Relaxed structures from a DFT study of these cases:
- C on O's site with added F near the interface of amorphous Al2O3 on amorphous InGaZnO4
- C on O's site near the interface of amorphous Al2O3 on amorphous InGaZnO4

They can include metastable forms and reference structures, such as a clean host or a free molecule. Learned potentials proposed many of the starting structures, and made any amorphous part.

A periodic cell (Al52CGa20In20O157Zn20), relaxed in r2SCAN:
270
Lattice="11 0 0 0 11 0 0 0 25.6374" pbc="T T T"
O 7.572 9.469 0.217
O 0.335 9.898 0.24
Ga 8.336 3.729 0.316
In 2.562 3.915 0.49
Zn 6.967 0.249 0.697
Zn 3.591 0.519 0.722
O 5.715 7.149 0.673
Ga 5.798 5.269 1.044
In 9.433 9.106 1.006
O 8.95 5.344 1.077
In 3.593 7.473 1.113
O 5.894 3.207 1.173
In 10.957 6.13 1.18
O 1.418 7.688 1.154
O 3.92 5.266 1.449
O 3.074 2.193 1.644
O 9.108 2.678 1.639
Zn 0.009 2.891 1.629
O 3.379 9.767 1.62
O 0.426 0.965 1.731
Zn 1.488 9.605 1.866
O 0.977 4.465 2.149
O 5.849 0.323 2.362
O 8.814 10.607 2.413
O 9.646 7.589 2.488
Ga 5.909 2.156 2.623
O 6.374 5.444 2.891
Zn 8.476 5.878 2.931
Ga 10.376 0.301 3.069
O 4.224 7.554 3.128
Ga 2.815 2.023 3.436
Zn 4.452 4.75 3.378
O 0.407 9.73 3.517
In 4.297 9.795 3.517
Zn 8.938 2.911 3.572
O 0.925 6.7 3.736
O 4.586 2.746 3.847
O 7.265 2.067 3.859
O 9.794 4.619 4.031
Ga 0.937 4.833 4.034
Ga 10.656 8.013 3.99
O 2.953 0.351 4.133
In 7.363 10.855 4.059
O 6.117 9.2 4.249
O 1.562 2.99 4.345
Zn 2.735 7.09 4.297
In 6.033 7.131 4.29
O 10.12 1.42 4.498
O 3.046 5.183 4.596
O 8.056 6.848 4.857
Zn 1.638 10.218 5.035
O 2.96 8.822 5.12
O 8.724 10.029 5.448
Ga 5.505 2.244 5.483
O 6.251 0.628 5.765
Zn 0.278 2.742 5.759
O 6.176 3.903 5.761
O 10.602 8.117 5.804
In 8.831 5.05 5.903
O 0.736 4.914 6.025
O 5.057 6.831 6.143
In 2.788 4.143 6.425
In 9.757 0.463 6.479
O 4.011 2.312 6.605
In 8.591 8.218 6.56
O 0.855 10.762 6.738
C 7.076 4.209 6.816
Zn 0.316 6.606 6.84
In 3.879 8.303 6.942
O 9.877 2.496 7.075
Zn 2.672 0.938 7.208
O 1.551 2.601 7.3
O 4.068 10.38 7.372
Zn 5.747 5.56 7.453
O 9.388 6.4 7.549
O 1.756 7.733 7.633
In 6.286 10.807 7.66
O 6.989 8.789 7.789
Ga 0.827 9.342 7.945
O 4.06 4.572 8.042
O 8.338 0.447 8.068
In 7.927 2.655 8.162
Ga 4.366 2.738 8.545
O 5.972 1.806 8.618
O 10.118 9.138 8.643
In 0.143 3.082 8.832
Zn 8.357 5.609 9.093
O 4.226 8.283 9.058
O 3.296 1.17 9.188
Ga 3.856 10.205 9.285
O 6.148 6.042 9.371
O 1.946 9.772 9.409
O 9.178 3.864 9.484
O 10.901 1.17 9.632
Zn 2.283 7.617 9.6
In 6.332 8.186 9.713
O 5.683 10.362 9.841
In 9.288 10.96 9.929
O 1.654 3.926 9.985
Zn 1.601 0.541 10.163
Ga 10.01 7.973 10.151
O 8.329 7.186 10.295
O 4.531 3.419 10.376
Ga 4.753 5.272 10.362
O 0.507 6.975 10.372
Zn 6.076 1.285 10.534
O 8.005 1.455 10.603
O 3.252 6.405 10.742
Ga 2.855 3.017 11.16
O 9.792 9.444 11.309
In 1.23 5.368 11.569
O 2.159 1.434 11.739
In 9.088 2.837 11.653
O 3.397 9.37 11.821
O 5.444 5.931 12.041
Zn 7.543 6.312 12.014
Ga 4.238 7.507 11.988
O 5.904 8.486 11.986
O 10.851 3.752 12.093
O 5.209 1.23 12.236
O 8.092 4.543 12.393
Zn 5.023 10.336 12.39
O 2.831 4.261 12.494
O 10.118 1.166 12.816
Ga 0.939 1.304 13.093
Ga 9.808 8.967 13.092
O 8.317 7.77 13.232
Ga 2.288 9.139 13.316
Zn 4.325 4.894 13.446
O 0.554 8.277 13.404
O 3.249 7.362 13.503
O 0.596 5.589 13.637
Ga 5.914 2.043 13.687
O 7.768 2.209 13.789
Al 10.95 3.993 13.849
Ga 6.707 8.456 13.794
O 1.517 10.771 13.924
O 5.849 3.847 14.018
Al 7.732 4.074 14.059
O 6.26 10.21 14.072
O 0.996 2.659 14.316
Al 0.656 6.975 14.631
O 9.495 9.944 14.592
In 9.287 1.073 14.793
O 9.458 3.882 14.828
O 7.456 5.597 15.032
O 3.115 9.251 15.094
O 5.74 7.63 15.229
O 4.134 5.717 15.348
Al 3.648 7.526 15.325
O 5.312 1.459 15.38
O 10.216 7.237 15.593
O 1.977 6.78 15.737
Al 1.95 10.452 15.665
Al 6.186 10.945 15.679
O 3.07 3.421 15.842
Al 5.829 5.709 15.841
Al 8.657 6.487 16.037
Al 9.839 8.976 16.05
Al 1.386 2.552 16.088
Al 2.477 5.072 16.119
O 7.83 0.3 16.233
O 2.235 1.026 16.299
O 10.531 1.894 16.402
Al 4.595 2.773 16.417
O 0.702 4.282 16.391
O 8.198 8.244 16.358
O 0.47 9.671 16.383
Al 9.848 3.591 16.668
O 5.749 4.111 16.778
O 5.538 9.767 16.806
Al 6.525 8.233 16.942
O 8.077 2.801 17.216
O 8.92 5.147 17.192
O 3.964 7.693 17.291
O 6.641 6.409 17.376
Al 7.289 4.309 17.622
O 2.731 10.185 17.69
Al 7.917 1.153 17.781
O 4.302 1.939 17.933
O 2.604 5.24 17.883
Al 4.196 9.334 17.857
O 1.533 2.548 18.109
Al 0.983 9.588 18.096
Al 2.637 1.065 18.151
Al 2.761 6.902 18.354
O 10.282 3.49 18.526
Al 1.134 4.332 18.493
O 1.389 7.958 18.577
O 10.192 9.09 18.578
O 6.5 0.542 18.656
Al 10.9 1.803 18.73
O 6.765 8.515 18.722
O 9.339 0.816 18.768
O 0.868 0.195 18.872
O 0.106 5.757 18.852
Al 7.211 6.793 19.148
Al 9.463 5.041 19.22
O 7.468 4.733 19.331
Al 10.699 7.435 19.28
O 8.944 6.83 19.355
Al 5.128 1.518 19.477
O 4.568 9.354 19.642
Al 9.499 10.304 19.674
Al 6.401 9.979 19.798
O 3.351 0.89 19.897
O 3.478 6.769 19.964
O 1.861 4.266 20.3
O 5.965 6.394 20.359
O 0.449 1.9 20.508
O 6 2.8 20.465
O 8.008 10.185 20.528
Al 0.992 0.184 20.754
Al 6.167 4.623 20.779
Al 4.863 7.77 20.757
O 5.582 0.355 20.889
O 9.787 4.703 20.947
O 2.093 9.749 20.868
Al 2.955 5.466 21.026
O 0.129 7.462 21.007
Al 3.777 10.48 20.959
O 10.458 10.358 21.113
Al 1.333 3.029 21.452
O 6.219 8.779 21.477
O 4.386 4.574 21.626
Al 6.606 1.655 21.83
Al 0.084 5.768 21.811
Al 1.692 8.155 21.777
O 3.639 8.237 22.033
O 1.856 6.271 22.157
Al 7.612 9.613 22.15
O 8.281 2.327 22.26
O 7.21 4.845 22.293
Al 8.891 4.179 22.387
O 2.711 2.462 22.501
O 1.031 0.434 22.574
O 0.471 3.984 22.633
O 3.893 10.933 22.773
Al 4.158 3.385 22.924
Al 10.637 10.218 22.896
O 6.998 0.092 23.027
O 9.079 9.065 23.01
O 5.626 2.409 23.139
O 9.81 5.922 23.099
Al 2.5 0.861 23.323
O 0.797 8.828 23.289
O 5.051 6.409 23.635
Al 6.612 5.745 23.699
Al 4.163 7.874 23.651
Al 9.304 7.445 23.769
Al 5.365 10.802 23.762
Al 8.731 1.706 23.877
O 10.022 0.513 24.212
O 9.344 3.527 24.207
O 7.602 7.15 24.206
Al 0.126 3.945 24.322
O 5.363 9.097 24.274
O 4.081 3.494 24.7
O 2.857 7.986 24.797
O 2.2 0.543 24.991
Al 5.734 2.624 25.024
Al 1.076 8.362 25.023
O 6.732 4.589 25.082
O 5.218 0.799 25.241
O 7.533 1.942 25.188
O 1.021 5.162 25.207
O 10.297 7.652 25.23
Al 6.569 8.198 25.212
O 0.622 2.58 25.331
Al 0.487 0.738 25.506

A periodic cell (Al52CGa20In20O157Zn20, charge +3, net moment 1 μB), relaxed in r2SCAN:
270
Lattice="11 0 0 0 11 0 0 0 25.6374" pbc="T T T"
Ga 8.231 3.641 0.348
O 7.544 9.414 0.275
O 0.342 9.86 0.323
In 2.5 3.828 0.43
Zn 6.841 0.169 0.682
Zn 3.519 0.473 0.684
O 5.692 7.114 0.692
Ga 5.682 5.21 0.97
O 8.923 5.293 1.025
In 10.913 6.099 0.97
In 9.42 9.097 1.027
In 3.578 7.45 1.102
O 5.863 3.129 1.175
O 1.42 7.61 1.185
O 3.81 5.226 1.402
O 3.043 2.147 1.65
O 3.363 9.747 1.638
Zn 10.875 2.833 1.661
O 0.342 0.925 1.809
O 8.966 2.723 1.816
Zn 1.485 9.491 1.94
O 0.9 4.467 2.05
O 5.899 0.284 2.446
O 9.796 7.512 2.407
Ga 5.939 2.121 2.649
O 8.853 10.429 2.634
Zn 8.33 5.847 2.698
O 6.205 5.332 2.832
O 4.243 7.551 3.12
Ga 10.414 0.186 3.196
Zn 4.349 4.703 3.287
Ga 2.865 1.969 3.442
In 4.388 9.794 3.481
Zn 8.906 2.847 3.743
O 0.47 9.617 3.665
Ga 1.081 4.759 3.845
O 4.609 2.747 3.875
O 7.169 2.08 4.044
Ga 10.618 7.935 3.986
O 3.013 0.317 4.157
O 0.987 6.636 4.205
In 6.113 7.088 4.173
O 6.181 9.146 4.298
In 7.444 10.793 4.262
O 1.644 2.994 4.366
O 10.212 4.247 4.418
O 8.108 6.488 4.447
Zn 2.932 7.099 4.449
O 10.053 1.293 4.606
O 2.992 5.146 4.613
Zn 1.765 10.203 5.127
O 3.141 8.85 5.229
Ga 5.581 2.198 5.486
Zn 0.074 2.691 5.581
O 8.804 10.032 5.742
In 9.428 5.548 5.849
O 10.276 7.64 5.789
O 6.222 0.543 5.902
O 7.681 4.03 5.915
O 5.116 6.84 6.043
C 6.537 3.978 6.229
In 2.632 3.972 6.356
Zn 0.943 6.777 6.428
O 4.062 2.334 6.577
In 9.856 0.454 6.828
O 0.564 4.944 6.819
O 0.838 10.594 6.782
In 8.641 8.408 7.035
In 4.264 8.485 6.991
O 1.391 2.389 7.071
O 9.63 2.562 7.075
Zn 2.75 0.938 7.307
Zn 5.575 5.554 7.374
O 8.47 6.35 7.462
O 2.003 7.803 7.626
O 4.024 10.46 7.697
O 6.734 8.856 7.847
O 3.908 4.644 7.908
In 6.222 10.943 7.905
Ga 0.958 9.297 8.096
O 8.378 0.236 8.419
O 6.144 2.104 8.485
Ga 4.422 2.912 8.453
In 8.213 2.39 8.636
In 0.192 3.409 8.569
O 10.218 8.822 8.552
O 4.322 8.192 9.148
O 3.218 1.68 9.194
Zn 8.22 5.587 9.211
O 6.178 5.911 9.244
O 10.745 1.315 9.316
Zn 2.339 7.046 9.379
O 9.249 3.992 9.531
O 1.896 9.963 9.517
Ga 3.775 9.935 9.689
In 6.395 8.143 9.791
Zn 1.498 0.831 9.87
O 1.632 4.024 9.93
O 5.546 10.59 10.004
Ga 10.088 7.918 10.209
O 4.712 3.447 10.336
O 8.34 7.215 10.338
O 0.562 6.862 10.357
In 9.424 0.199 10.497
Ga 4.925 5.257 10.489
Zn 5.914 1.588 10.574
O 7.915 1.707 10.672
O 3.38 6.323 10.753
Ga 2.904 2.984 10.938
O 9.868 9.379 11.346
O 2.1 1.453 11.559
In 1.233 5.285 11.659
O 3.508 9.394 11.68
In 9.136 3.005 11.761
Ga 4.311 7.514 11.964
O 5.989 8.513 11.969
O 5.559 5.983 12.087
Zn 7.636 6.436 12.146
O 5.164 1.305 12.301
O 10.943 3.692 12.296
Zn 5.174 10.395 12.318
O 10.096 1.021 12.441
O 2.91 4.157 12.389
O 8.134 4.659 12.44
Ga 0.912 1.3 12.905
Ga 9.886 9.025 13.187
Ga 2.337 9.155 13.214
O 8.376 7.866 13.303
O 3.271 7.428 13.432
O 0.598 8.299 13.396
Zn 4.312 4.809 13.459
Ga 5.972 2.056 13.717
O 7.85 2.226 13.721
O 0.624 5.633 13.662
O 1.559 10.786 13.755
Ga 6.759 8.521 13.864
O 5.908 3.865 14.008
Al 0.054 4.024 14.116
Al 7.75 4.127 14.086
O 6.308 10.273 14.063
O 0.791 2.399 14.334
Al 0.662 7.035 14.659
O 9.571 10.045 14.664
In 9.328 1.139 14.831
O 9.415 3.842 14.866
O 7.478 5.666 15.019
O 3.168 9.307 15.007
O 5.732 7.662 15.212
O 4.137 5.744 15.272
Al 3.665 7.576 15.288
O 5.351 1.502 15.394
Al 1.981 10.511 15.504
O 10.239 7.316 15.647
O 3.076 3.437 15.741
O 2.012 6.829 15.72
Al 6.2 10.98 15.693
Al 5.831 5.761 15.806
O 0.687 4.284 15.985
Al 2.461 5.088 16.048
Al 8.663 6.566 16.043
Al 1.409 2.536 16.054
O 7.837 0.378 16.23
Al 9.874 9.059 16.205
O 2.278 1.03 16.254
O 8.177 8.316 16.311
O 0.579 9.708 16.287
Al 4.6 2.82 16.393
O 10.524 1.911 16.516
Al 9.796 3.611 16.685
O 5.742 4.17 16.742
O 5.554 9.784 16.791
Al 6.53 8.261 16.944
O 8.941 5.202 17.18
O 8.065 2.872 17.25
O 3.97 7.704 17.27
O 6.662 6.434 17.357
Al 7.267 4.396 17.613
O 2.812 10.242 17.713
Al 7.887 1.212 17.789
O 2.521 5.23 17.823
O 4.31 2.017 17.918
Al 4.23 9.338 17.862
O 1.556 2.614 18.012
Al 1.089 9.652 17.985
Al 2.672 1.103 18.114
Al 2.738 6.902 18.307
O 10.153 9.155 18.334
O 10.348 3.569 18.479
O 1.392 8.016 18.507
O 6.475 0.572 18.643
Al 10.889 1.811 18.592
O 9.316 0.852 18.747
Al 1.172 4.323 18.656
O 6.739 8.532 18.72
O 0.877 0.22 18.781
O 0.161 5.809 18.871
Al 9.478 5.119 19.148
Al 7.215 6.822 19.156
Al 10.717 7.512 19.165
O 7.486 4.811 19.318
O 8.967 6.913 19.263
Al 5.132 1.578 19.465
Al 9.483 10.312 19.586
O 4.562 9.372 19.654
Al 6.384 10.006 19.793
O 3.356 0.964 19.876
O 3.449 6.743 19.927
O 0.44 1.909 20.382
O 1.849 4.22 20.368
O 5.97 6.42 20.38
O 6.026 2.84 20.463
O 8.01 10.171 20.486
Al 0.979 0.205 20.666
Al 4.838 7.78 20.746
Al 6.211 4.652 20.802
O 2.119 9.797 20.846
O 5.581 0.395 20.882
O 9.794 4.813 20.872
O 0.108 7.63 20.909
Al 3.782 10.557 20.919
Al 2.93 5.47 21.045
O 10.467 10.337 21.015
Al 1.208 2.976 21.484
O 6.183 8.814 21.487
O 4.373 4.598 21.658
Al 10.967 5.981 21.662
Al 1.692 8.213 21.741
Al 6.617 1.683 21.826
O 3.594 8.147 22.037
O 1.725 6.256 22.089
Al 7.605 9.626 22.119
O 8.31 2.3 22.273
O 7.294 4.814 22.29
Al 9.048 4.112 22.351
O 0.979 0.49 22.493
O 2.62 2.516 22.561
O 0.065 3.645 22.625
O 3.859 10.947 22.748
Al 10.625 10.236 22.823
Al 4.13 3.379 22.922
O 6.997 0.093 23.026
O 9.074 9.074 22.971
O 5.602 2.392 23.137
O 9.842 5.966 23.054
Al 2.443 0.858 23.294
O 0.805 8.879 23.269
Al 6.654 5.699 23.685
O 5.095 6.402 23.681
Al 9.291 7.462 23.739
Al 4.16 7.842 23.651
Al 5.342 10.779 23.721
Al 8.695 1.656 23.899
O 10.016 0.475 24.234
O 7.621 7.116 24.23
O 9.258 3.484 24.341
Al 0.039 3.806 24.336
O 5.351 9.081 24.271
O 4.06 3.45 24.708
O 2.841 7.972 24.794
O 2.133 0.505 24.96
Al 5.694 2.565 25.018
Al 1.079 8.391 25
O 6.675 4.536 25.085
O 0.995 5.064 25.088
O 5.166 0.745 25.233
O 7.495 1.86 25.229
O 10.306 7.671 25.191
Al 6.545 8.15 25.203
O 0.571 2.521 25.43
Al 0.445 0.68 25.548

A periodic cell (Al52CGa20In20O157Zn20, charge +3, net moment 1 μB), relaxed in r2SCAN:
270
Lattice="11 0 0 0 11 0 0 0 25.6374" pbc="T T T"
Ga 8.298 3.671 0.274
O 7.542 9.467 0.255
O 0.29 9.898 0.278
In 2.524 3.874 0.451
Zn 6.91 0.241 0.682
Zn 3.538 0.493 0.663
O 5.714 7.157 0.702
Ga 5.779 5.272 1.006
O 8.991 5.263 1.021
In 9.396 9.079 1.025
In 10.955 6.114 1.118
In 3.586 7.476 1.082
O 1.403 7.678 1.149
O 5.876 3.205 1.167
O 3.891 5.258 1.409
O 3.09 2.172 1.631
Zn 10.888 2.882 1.613
O 3.364 9.771 1.628
O 8.985 2.614 1.675
O 0.401 0.974 1.768
Zn 1.47 9.582 1.86
O 0.927 4.417 2.137
O 5.899 0.329 2.439
O 9.567 7.529 2.508
O 8.814 10.545 2.527
Ga 5.858 2.169 2.61
Zn 8.445 5.762 2.831
O 6.381 5.432 2.889
Ga 10.381 0.279 3.108
O 4.239 7.517 3.119
Zn 4.349 4.802 3.286
Ga 2.791 1.998 3.402
O 0.403 9.695 3.534
In 4.323 9.785 3.484
Zn 8.831 2.813 3.585
O 0.91 6.676 3.699
O 4.546 2.807 3.859
O 7.074 2.182 4.027
O 9.666 4.536 3.982
Ga 0.965 4.82 3.977
Ga 10.63 7.974 3.962
In 7.412 10.795 4.145
O 3.001 0.368 4.178
Zn 2.71 7.12 4.247
In 6.092 7.12 4.256
O 6.112 9.18 4.304
O 1.582 2.981 4.381
O 10.045 1.381 4.551
O 2.964 5.193 4.572
Zn 1.64 10.215 5.005
O 8.02 6.779 5.069
O 2.971 8.834 5.082
Ga 5.499 2.091 5.374
O 8.74 10.043 5.632
Zn 0.178 2.599 5.677
O 10.585 7.984 5.777
O 6.34 0.578 5.852
In 9.197 5.164 5.886
O 0.531 4.886 5.967
O 6.424 3.871 6.076
O 5.016 6.797 6.075
In 2.712 3.991 6.268
O 4.074 2.289 6.532
In 9.796 0.399 6.747
In 8.665 8.201 6.692
O 0.895 10.713 6.741
C 7.4 3.977 6.757
Zn 0.452 6.618 6.869
In 3.938 8.372 6.87
O 9.728 2.548 7.073
Zn 2.721 0.882 7.152
O 1.486 2.521 7.191
O 4.124 10.385 7.388
Zn 5.286 5.809 7.623
O 9.433 6.289 7.627
O 1.867 7.709 7.619
In 6.379 10.769 7.741
O 6.992 8.72 7.836
O 3.921 4.495 7.911
Ga 0.897 9.302 7.967
O 8.405 0.341 8.345
Ga 4.362 2.736 8.501
O 10.19 8.949 8.53
O 6.044 1.914 8.569
In 8.075 2.469 8.556
In 0.203 3.096 8.795
O 4.334 8.221 9.002
O 3.33 1.209 9.1
Zn 8.44 5.594 9.207
O 10.927 1.077 9.345
O 6.236 5.848 9.276
Ga 3.894 10.135 9.302
O 2.012 9.754 9.408
O 9.297 3.884 9.565
Zn 2.357 7.492 9.576
In 6.401 8.181 9.772
O 5.689 10.414 9.837
Zn 1.643 0.583 10.026
O 1.634 3.954 9.995
Ga 10.065 7.967 10.13
O 4.546 3.406 10.342
O 8.352 7.188 10.324
In 9.418 0.17 10.433
O 0.559 6.94 10.368
Zn 5.989 1.344 10.536
Ga 4.895 5.219 10.502
O 7.944 1.674 10.621
O 3.402 6.375 10.715
Ga 2.855 3.054 11.15
O 9.835 9.374 11.335
O 2.149 1.447 11.625
In 1.16 5.343 11.647
In 9.109 2.954 11.79
O 3.451 9.349 11.771
Ga 4.295 7.508 11.987
O 5.967 8.489 11.969
O 5.546 5.94 12.092
Zn 7.626 6.411 12.125
O 5.189 1.231 12.246
O 10.93 3.68 12.271
O 10.101 0.999 12.409
O 8.122 4.633 12.44
Zn 5.015 10.337 12.438
O 2.843 4.276 12.498
Ga 0.891 1.249 12.935
Ga 9.857 9.003 13.167
O 8.351 7.845 13.295
Ga 2.307 9.104 13.262
O 0.568 8.276 13.417
Zn 4.33 4.879 13.496
O 3.272 7.35 13.47
O 0.515 5.637 13.647
Ga 5.956 2.02 13.68
O 7.834 2.189 13.698
O 1.529 10.753 13.798
Ga 6.733 8.493 13.858
O 5.886 3.824 13.986
Al 0.027 4.006 14.101
Al 7.723 4.109 14.085
O 6.254 10.241 14.078
O 0.794 2.399 14.322
O 9.546 10.027 14.648
Al 0.618 7.006 14.676
In 9.299 1.12 14.849
O 9.389 3.798 14.862
O 7.453 5.641 15.029
O 3.134 9.267 15.035
O 5.719 7.648 15.228
O 4.133 5.721 15.33
Al 3.645 7.541 15.312
O 5.327 1.484 15.367
Al 1.952 10.473 15.554
O 1.983 6.792 15.714
O 10.204 7.291 15.667
Al 6.168 10.964 15.701
O 3.057 3.414 15.752
Al 5.824 5.753 15.85
O 0.663 4.266 15.984
Al 1.386 2.517 16.053
Al 2.444 5.063 16.059
Al 8.628 6.543 16.071
O 7.81 0.349 16.236
Al 9.843 9.035 16.183
O 2.252 1.011 16.262
O 8.156 8.309 16.32
O 0.529 9.687 16.323
Al 4.585 2.798 16.389
O 10.511 1.89 16.506
Al 9.782 3.588 16.69
O 5.739 4.143 16.755
O 5.522 9.775 16.806
Al 6.513 8.261 16.957
O 8.914 5.168 17.188
O 8.056 2.832 17.252
O 3.945 7.687 17.279
O 6.658 6.433 17.369
Al 7.262 4.348 17.632
O 2.76 10.207 17.703
Al 7.878 1.178 17.801
O 2.506 5.219 17.826
O 4.29 1.977 17.906
Al 4.192 9.324 17.868
O 1.535 2.597 18.022
Al 1.033 9.617 18.031
Al 2.643 1.076 18.117
Al 2.721 6.885 18.324
O 10.149 9.119 18.41
O 10.322 3.537 18.492
O 1.37 7.982 18.546
Al 10.878 1.8 18.628
O 6.462 0.554 18.651
Al 1.162 4.311 18.653
O 6.744 8.527 18.728
O 0.861 0.213 18.808
O 9.31 0.83 18.759
O 0.129 5.766 18.877
Al 9.46 5.076 19.201
Al 7.206 6.813 19.164
Al 10.703 7.46 19.239
O 7.46 4.778 19.333
O 8.95 6.869 19.306
Al 5.102 1.549 19.461
O 4.553 9.362 19.649
Al 9.475 10.295 19.613
Al 6.377 9.995 19.804
O 3.339 0.924 19.873
O 3.45 6.748 19.933
O 1.891 4.238 20.339
O 0.448 1.918 20.427
O 5.975 2.831 20.448
O 5.949 6.417 20.366
O 8 10.179 20.504
Al 0.972 0.199 20.694
Al 4.835 7.784 20.744
Al 6.151 4.647 20.786
O 5.565 0.38 20.888
O 9.762 4.734 20.927
O 2.088 9.774 20.853
Al 3.761 10.515 20.937
O 0.106 7.501 20.977
O 10.458 10.329 21.04
Al 2.947 5.485 21.056
Al 1.298 2.993 21.468
O 6.188 8.805 21.485
O 4.379 4.6 21.659
Al 6.587 1.681 21.8
Al 0.044 5.8 21.791
Al 1.67 8.174 21.757
O 3.605 8.2 22.024
O 1.804 6.275 22.146
Al 7.604 9.62 22.132
O 8.261 2.329 22.225
O 7.2 4.85 22.293
Al 8.884 4.167 22.369
O 0.982 0.472 22.519
O 2.686 2.457 22.512
O 0.402 3.949 22.616
Al 10.615 10.222 22.842
O 3.867 10.928 22.763
Al 4.137 3.376 22.917
O 7.015 0.11 23.028
O 9.069 9.067 22.987
O 5.601 2.391 23.132
O 9.8 5.927 23.101
Al 2.457 0.842 23.296
O 0.783 8.857 23.278
Al 4.147 7.894 23.644
Al 6.603 5.753 23.693
O 5.045 6.434 23.695
Al 5.357 10.815 23.733
Al 8.67 1.652 23.832
Al 9.288 7.452 23.758
O 9.995 0.498 24.195
O 9.303 3.499 24.197
O 7.595 7.155 24.217
Al 0.078 3.924 24.307
O 5.349 9.116 24.274
O 4.062 3.476 24.698
O 2.838 8.021 24.796
O 2.135 0.527 24.967
Al 5.704 2.613 25.009
Al 1.053 8.386 25.008
O 6.709 4.585 25.076
O 5.193 0.785 25.245
O 7.498 1.926 25.172
O 1.014 5.13 25.182
O 10.282 7.657 25.23
Al 6.546 8.199 25.205
O 0.564 2.572 25.358
Al 0.43 0.728 25.502
